Relaxed structures from a DFT study of the aqueous cleavage of the Si-Br bond of Si(SiH3)3-Br (a cluster model of silicon after a halogen's etch) by HF2⁻; 3 further explicit waters

They can include metastable forms and fragments. Learned potentials proposed many of the starting structures.

The products' complex (1 Br, 2 F, 16 H, 3 O and 4 Si atoms, charge -1, singlet), relaxed in B3LYP-D4 in a continuum of water:
26
pbc="F F F"
Si -1.546 -1.946 -2.683
Si -0.972 0.248 -2.065
Si 1.226 0.483 -1.264
Si -2.618 1.402 -0.849
Br -1.095 -1.297 0.688
F -0.937 1.063 -3.535
F 0.033 3.318 2.157
O 1.98 -2.298 1.516
O 0.103 0.978 2.828
O 2.626 -0.003 2.884
H -1.694 -1.995 -4.169
H -2.842 -2.375 -2.098
H -0.494 -2.926 -2.313
H 1.909 -0.829 -1.136
H 2.002 1.291 -2.251
H 1.288 1.193 0.037
H -3.776 0.533 -0.518
H -2.085 2.002 0.398
H -3.132 2.52 -1.696
H 0.06 2.343 2.411
H 2.486 -2.378 0.693
H 1.07 -2.07 1.221
H 1.047 0.662 2.875
H -0.323 0.381 2.173
H 2.479 -0.836 2.369
H 3.206 0.537 2.327

An intermediate (1 Br, 2 F, 16 H, 3 O and 4 Si atoms, charge -1, singlet), relaxed in B3LYP-D4 in a continuum of water:
26
pbc="F F F"
Si 2.045 -2.278 -0.162
Si -0.121 -1.41 -0.343
Si -0.563 -0.05 -2.198
Si -1.889 -2.715 0.462
Br -0.22 -3.416 -2.402
F -0.055 -0.197 0.91
F 3.162 2.421 2.598
O -2.003 1.806 1.227
O 1.752 1.932 0.673
O -0.24 3.74 0.375
H 2.79 -1.561 0.917
H 2.033 -3.719 0.197
H 2.813 -2.096 -1.42
H -0.659 1.38 -1.777
H -1.856 -0.404 -2.839
H 0.52 -0.137 -3.209
H -3.025 -2.745 -0.494
H -1.459 -4.107 0.752
H -2.405 -2.138 1.74
H 2.567 2.217 1.811
H -2.722 1.605 0.608
H -1.396 1.044 1.157
H 1.219 1.126 0.816
H 1.075 2.648 0.528
H -0.4 3.941 -0.56
H -0.961 3.113 0.63
